Relaxed crystal structures

GeIrF8 (P-1), relaxed in r2SCAN+rVV10:
{"group": "P-1", "cell": {"a": 4.573, "b": 5.448, "c": 5.453, "alpha": 119.2, "beta": 91.57, "gamma": 90.09}, "sites": [["Ge", "1a", 0, 0, 0], ["Ir", "1e", 0.5, 0.5, 0], ["F", "2i", 0.2205, 0.1439, 0.2945], ["F", "2i", 0.2323, 0.6718, 0.8388], ["F", "2i", 0.2331, 0.1613, 0.8366], ["F", "2i", 0.2806, 0.658, 0.3276]]}

GeIrF8 (C2), relaxed in r2SCAN+rVV10:
{"group": "C2", "cell": {"a": 9.361, "b": 5.546, "c": 6.545, "beta": 137.03}, "sites": [["Ir", "2a", 0, 0, 0], ["Ge", "2b", 0, 0.7621, 0.5], ["F", "4c", 0.3126, -0.0001, 0.2903], ["F", "4c", 0.9716, 0.7373, 0.7546], ["F", "4c", 0.9696, 0.2205, 0.7591], ["F", "4c", 0.2946, 0.4591, 0.2624]]}

GeIrF8 (C2/c), relaxed in r2SCAN+rVV10:
{"group": "C2/c", "cell": {"a": 9.452, "b": 5.57, "c": 9.079, "beta": 89.51}, "sites": [["Ir", "4e", 0, 0.0162, 0.25], ["Ge", "4d", 0.25, 0.25, 0.5], ["F", "8f", 0.1684, 0.0104, 0.382], ["F", "8f", 0.0897, 0.7553, 0.1247], ["F", "8f", 0.0867, 0.2396, 0.1288], ["F", "8f", 0.1723, 0.4687, 0.397]]}

GeIrF8 (P-31m), relaxed in r2SCAN+rVV10:
{"group": "P-31m", "cell": {"a": 9.485, "c": 4.512}, "sites": [["Ir", "2d", "1/3", "2/3", 0.5], ["Ir", "1b", 0, 0, 0.5], ["Ge", "3f", 0.5, 0, 0], ["F", "6k", 0.1588, 0, 0.2642], ["F", "6k", 0.645, 0, 0.2243], ["F", "12l", 0.4959, 0.1615, 0.2355]]}

GeIrF8 (P2/c), relaxed in r2SCAN+rVV10:
{"group": "P2/c", "cell": {"a": 4.566, "b": 5.46, "c": 9.518, "beta": 91.28}, "sites": [["Ir", "2e", 0, 0.2538, 0.25], ["Ge", "2b", 0.5, 0.5, 0], ["F", "4g", 0.2746, 0.2474, 0.4176], ["F", "4g", 0.7412, 0.5076, 0.3422], ["F", "4g", 0.7678, 0.0224, 0.3346], ["F", "4g", 0.2778, 0.7131, 0.4213]]}

GeIrF8 (C2/c), relaxed in r2SCAN+rVV10:
{"group": "C2/c", "cell": {"a": 9.021, "b": 5.586, "c": 9.565, "beta": 89.73}, "sites": [["Ir", "4e", 0, 0.0162, 0.25], ["Ge", "4d", 0.25, 0.25, 0.5], ["F", "8f", 0.1389, 0.0084, 0.4123], ["F", "8f", 0.881, 0.7555, 0.3457], ["F", "8f", 0.8819, 0.239, 0.34], ["F", "8f", 0.1447, 0.4659, 0.4233]]}

GeIrF8 (P3121), relaxed in r2SCAN+rVV10:
{"group": "P3_121", "cell": {"a": 5.502, "c": 13.585}, "sites": [["Ir", "3a", 0.9821, 0, "1/3"], ["Ge", "3b", 0.5041, 0, "5/6"], ["F", "6c", 0.818, 0.6598, 0.4197], ["F", "6c", 0.3322, 0.1764, 0.4184], ["F", "6c", 0.8396, 0.1675, 0.4148], ["F", "6c", 0.3483, 0.647, 0.4308]]}

GeIrF8 (Cc), relaxed in r2SCAN+rVV10:
{"group": "Cc", "cell": {"a": 5.528, "b": 18.293, "c": 5.436, "beta": 119.29}, "sites": [["Ge", "4a", 0, 0.0613, 0], ["Ir", "4a", 0.9752, 0.1872, 0.4906], ["F", "4a", 0.8536, 0.0003, 0.1773], ["F", "4a", 0.2979, 0.0116, 0.1477], ["F", "4a", 0.1504, 0.1224, 0.3193], ["F", "4a", 0.1508, 0.1223, 0.8311], ["F", "4a", 0.6989, 0.11, 0.8489], ["F", "4a", 0.6709, 0.1255, 0.3323], ["F", "4a", 0.3135, 0.2509, 0.6458], ["F", "4a", 0.8313, 0.2496, 0.6559]]}

GeIrF8 (Pc), relaxed in r2SCAN+rVV10:
{"group": "Pc", "cell": {"a": 5.489, "b": 36.809, "c": 5.421, "beta": 119.21}, "sites": [["Ge", "2a", -0.0075, 0.0308, 0.4963], ["Ge", "2a", -0.0071, 0.0924, -0.0035], ["Ge", "2a", -0.0066, 0.1541, 0.4969], ["Ge", "2a", 0, 0.2154, 0], ["Ir", "2a", 0.9771, 0.2781, 0.4912], ["Ir", "2a", 0.4805, 0.341, 0.9907], ["Ir", "2a", 0.4802, 0.4049, 0.4904], ["Ir", "2a", 0.98, 0.468, 0.9904], ["F", "2a", 0.1349, 0, 0.3169], ["F", "2a", 0.6869, 0.0075, 0.3453], ["F", "2a", 0.2982, 0.0541, 0.6472], ["F", "2a", 0.8502, 0.0616, 0.1757], ["F", "2a", 0.8502, 0.0617, 0.6758], ["F", "2a", 0.2984, 0.0691, 0.1474], ["F", "2a", 0.6876, 0.1158, 0.8454], ["F", "2a", 0.1353, 0.1232, 0.3173], ["F", "2a", 0.1354, 0.1232, 0.8165], ["F", "2a", 0.6874, 0.1309, 0.3452], ["F", "2a", 0.2991, 0.1774, 0.6474], ["F", "2a", 0.8516, 0.185, 0.176], ["F", "2a", 0.8515, 0.185, 0.6768], ["F", "2a", 0.2991, 0.1906, 0.1469], ["F", "2a", 0.6981, 0.2398, 0.8503], ["F", "2a", 0.1529, 0.2455, 0.3216], ["F", "2a", 0.1524, 0.2458, 0.8317], ["F", "2a", 0.6715, 0.2474, 0.3341], ["F", "2a", 0.8314, 0.3095, 0.6541], ["F", "2a", 0.3175, 0.3097, 0.6467], ["F", "2a", 0.8163, 0.3085, 0.1443], ["F", "2a", 0.3318, 0.3091, 0.1488], ["F", "2a", 0.1777, 0.3726, 0.8365], ["F", "2a", 0.6617, 0.3739, 0.8342], ["F", "2a", 0.662, 0.372, 0.3345], ["F", "2a", 0.1781, 0.3732, 0.3368], ["F", "2a", 0.3311, 0.4369, 0.6474], ["F", "2a", 0.8169, 0.4372, 0.6445], ["F", "2a", 0.3169, 0.4358, 0.1447], ["F", "2a", 0.8311, 0.436, 0.1474], ["F", "2a", 0.6776, 0.4997, 0.8362], ["F", "2a", 0.1615, 0.501, 0.8344]]}

GeIrF8 (P21212), relaxed in r2SCAN+rVV10:
{"group": "P2_12_12", "cell": {"a": 4.804, "b": 4.54, "c": 21.864}, "sites": [["Ir", "2a", 0, 0, 0.0325], ["Ge", "2b", 0, 0.5, 0.1579], ["Ge", "2a", 0, 0, 0.279], ["Ir", "2b", 0, 0.5, 0.4062], ["F", "4c", 0.6509, 0.2438, 0.0341], ["F", "4c", 0.1654, 0.2651, 0.0974], ["F", "4c", 0.7093, 0.2848, 0.1571], ["F", "4c", 0.1549, 0.2508, 0.2186], ["F", "4c", 0.709, 0.2138, 0.2792], ["F", "4c", 0.1627, 0.2338, 0.3403], ["F", "4c", 0.6835, 0.2749, 0.4022], ["F", "4c", 0.151, 0.2588, 0.4657]]}

GeIrF8 (C2/c), relaxed in r2SCAN+rVV10:
{"group": "C2/c", "cell": {"a": 9.109, "b": 11.031, "c": 9.596, "beta": 89.95}, "sites": [["Ir", "8f", 0.7497, 0.1297, 0.2512], ["Ge", "4e", 0, 0.3812, 0.25], ["Ge", "4a", 0, 0, 0], ["F", "8f", 0.8789, 0.2603, 0.329], ["F", "8f", 0.8786, 1.0022, 0.3419], ["F", "8f", 0.8841, 0.1203, 0.0827], ["F", "8f", 0.8794, 0.5005, 0.3289], ["F", "8f", 0.8623, 0.7428, 0.3421], ["F", "8f", 0.8632, 0.634, 0.0891], ["F", "8f", 0.8974, 0.3794, 0.1016], ["F", "8f", 0.8953, 0.8905, 0.0768]]}

PtGeF8 (C2/c), no spin, relaxed in r2SCAN+rVV10:
{"group": "C2/c", "cell": {"a": 9.43, "b": 5.536, "c": 9.097, "beta": 90.23}, "sites": [["Pt", "4e", 0, 0.0075, 0.25], ["Ge", "4d", 0.25, 0.25, 0.5], ["F", "8f", 0.1662, 0.0034, 0.3804], ["F", "8f", 0.0916, 0.7489, 0.1228], ["F", "8f", 0.0855, 0.2407, 0.1302], ["F", "8f", 0.1731, 0.4708, 0.3971]]}

PtGeF8 (Pc), no spin, relaxed in r2SCAN+rVV10:
{"group": "Pc", "cell": {"a": 5.505, "b": 36.833, "c": 5.411, "beta": 119.61}, "sites": [["Ge", "2a", -0.0156, 0.0308, 0.4903], ["Ge", "2a", -0.0154, 0.0925, -0.0094], ["Ge", "2a", -0.0148, 0.1542, 0.4914], ["Ge", "2a", -0.0075, 0.2154, -0.0037], ["Pt", "2a", 0.9854, 0.2782, 0.4949], ["Pt", "2a", 0.488, 0.3411, 0.9954], ["Pt", "2a", 0.4865, 0.4049, 0.4947], ["Pt", "2a", 0.986, 0.4681, 0.9951], ["F", "2a", 0.127, 0, 0.3119], ["F", "2a", 0.6784, 0.0076, 0.3364], ["F", "2a", 0.2904, 0.0541, 0.6439], ["F", "2a", 0.8417, 0.0617, 0.1684], ["F", "2a", 0.8419, 0.0617, 0.6687], ["F", "2a", 0.2906, 0.0692, 0.144], ["F", "2a", 0.6788, 0.1158, 0.8362], ["F", "2a", 0.127, 0.1232, 0.3124], ["F", "2a", 0.1276, 0.1233, 0.8117], ["F", "2a", 0.6786, 0.1311, 0.3363], ["F", "2a", 0.2916, 0.1774, 0.6424], ["F", "2a", 0.8434, 0.185, 0.1672], ["F", "2a", 0.8441, 0.1851, 0.6698], ["F", "2a", 0.2929, 0.1908, 0.141], ["F", "2a", 0.6941, 0.2404, 0.8402], ["F", "2a", 0.1519, 0.2455, 0.3155], ["F", "2a", 0.1533, 0.2456, 0.826], ["F", "2a", 0.6682, 0.2484, 0.326], ["F", "2a", 0.8394, 0.3091, 0.665], ["F", "2a", 0.3388, 0.3086, 0.6651], ["F", "2a", 0.8381, 0.31, 0.1627], ["F", "2a", 0.3399, 0.3102, 0.1636], ["F", "2a", 0.1757, 0.3719, 0.8299], ["F", "2a", 0.6692, 0.3729, 0.8269], ["F", "2a", 0.6689, 0.3733, 0.3266], ["F", "2a", 0.1757, 0.3739, 0.3306], ["F", "2a", 0.338, 0.436, 0.6618], ["F", "2a", 0.8344, 0.4363, 0.6605], ["F", "2a", 0.3342, 0.4368, 0.1606], ["F", "2a", 0.838, 0.4369, 0.1615], ["F", "2a", 0.6747, 0.499, 0.8311], ["F", "2a", 0.1681, 0.5, 0.8283]]}

GeIrF8 (C2/c), relaxed in r2SCAN:
{"group": "C2/c", "cell": {"a": 9.39, "b": 5.803, "c": 9.2, "beta": 89.24}, "sites": [["Ir", "4e", 0, 0.0212, 0.25], ["Ge", "4d", 0.25, 0.25, 0.5], ["F", "8f", 0.1676, 0.0193, 0.3829], ["F", "8f", 0.0916, 0.7675, 0.128], ["F", "8f", 0.0906, 0.2341, 0.1317], ["F", "8f", 0.1665, 0.4608, 0.4044]]}

GeIrF8 (Pc), relaxed in r2SCAN+rVV10:
{"group": "Pc", "cell": {"a": 5.506, "b": 38.42, "c": 5.298, "beta": 121.07}, "sites": [["Ge", "2a", -0.0056, 0.0306, 0.4981], ["Ge", "2a", -0.0074, 0.0918, -0.0035], ["Ge", "2a", -0.0032, 0.1532, 0.5005], ["Ge", "2a", 0, 0.2145, 0], ["Ir", "2a", 0.9948, 0.2775, 0.5063], ["Ir", "2a", 0.4996, 0.3409, -0.0039], ["Ir", "2a", 0.501, 0.4046, 0.4968], ["Ir", "2a", 1.0013, 0.4681, -0.0035], ["F", "2a", 0.8621, 0.057, 0.7031], ["F", "2a", 0.3147, 0.0505, 0.6861], ["F", "2a", 0.1268, 0.004, 0.2939], ["F", "2a", 0.6741, 0.0106, 0.3097], ["F", "2a", 0.8621, 0.0653, 0.2029], ["F", "2a", 0.3142, 0.0722, 0.1868], ["F", "2a", 0.1231, 0.1177, 0.7869], ["F", "2a", 0.6712, 0.1114, 0.8063], ["F", "2a", 0.8705, 0.1781, 0.7177], ["F", "2a", 0.3211, 0.1721, 0.6929], ["F", "2a", 0.1227, 0.127, 0.2875], ["F", "2a", 0.6727, 0.1343, 0.3044], ["F", "2a", 0.8716, 0.1897, 0.2171], ["F", "2a", 0.3215, 0.1949, 0.1984], ["F", "2a", 0.1322, 0.2366, 0.7773], ["F", "2a", 0.6762, 0.2336, 0.7981], ["F", "2a", 0.6447, 0.2566, 0.2692], ["F", "2a", 0.1287, 0.2523, 0.2638], ["F", "2a", 0.897, 0.2999, 0.7516], ["F", "2a", 0.3843, 0.2978, 0.7517], ["F", "2a", 0.1501, 0.3615, 0.7446], ["F", "2a", 0.6333, 0.3616, 0.7416], ["F", "2a", 0.3971, 0.3206, 0.2468], ["F", "2a", 0.8844, 0.3195, 0.2497], ["F", "2a", 0.1495, 0.3844, 0.2452], ["F", "2a", 0.6336, 0.3839, 0.2412], ["F", "2a", 0.4006, 0.4249, 0.7487], ["F", "2a", 0.8883, 0.4251, 0.7519], ["F", "2a", 0.6499, 0.4883, 0.7449], ["F", "2a", 0.1338, 0.4888, 0.7408], ["F", "2a", 0.9004, 0.4479, 0.2486], ["F", "2a", 0.3884, 0.4476, 0.2518]]}

GeIrF8 (Pca21), relaxed in r2SCAN+rVV10:
{"group": "Pca2_1", "cell": {"a": 5.419, "b": 18.364, "c": 9.648}, "sites": [["Ge", "4a", -0.0021, 0.0618, 0], ["Ge", "4a", 0.0026, 0.1846, 0.4966], ["Ir", "4a", 0.0058, 0.6893, 0.5072], ["Ir", "4a", 0.2511, 0.4353, 0.7571], ["F", "4a", 0.0041, 0.2336, 0.6466], ["F", "4a", 0.0039, 0.7494, 0.6612], ["F", "4a", 0.0031, 0.9848, 0.6519], ["F", "4a", -0.0008, 0.1084, 0.8481], ["F", "4a", 0.0038, 0.6318, 0.3314], ["F", "4a", -0.0001, 0.8651, 0.848], ["F", "4a", 0.0154, 0.3724, 0.3309], ["F", "4a", -0.003, 0.4992, 0.1681], ["F", "4a", 0.2444, 0.4969, 0.9103], ["F", "4a", 0.2392, 0.6252, 0.5774], ["F", "4a", 0.2368, 0.753, 0.9201], ["F", "4a", 0.2388, 0.3714, 0.5887], ["F", "4a", 0.2534, 0.2432, 0.4216], ["F", "4a", 0.2502, 0.1231, 0.5708], ["F", "4a", 0.2509, 0.8756, 0.5703], ["F", "4a", 0.2471, 0.9996, 0.9294]]}
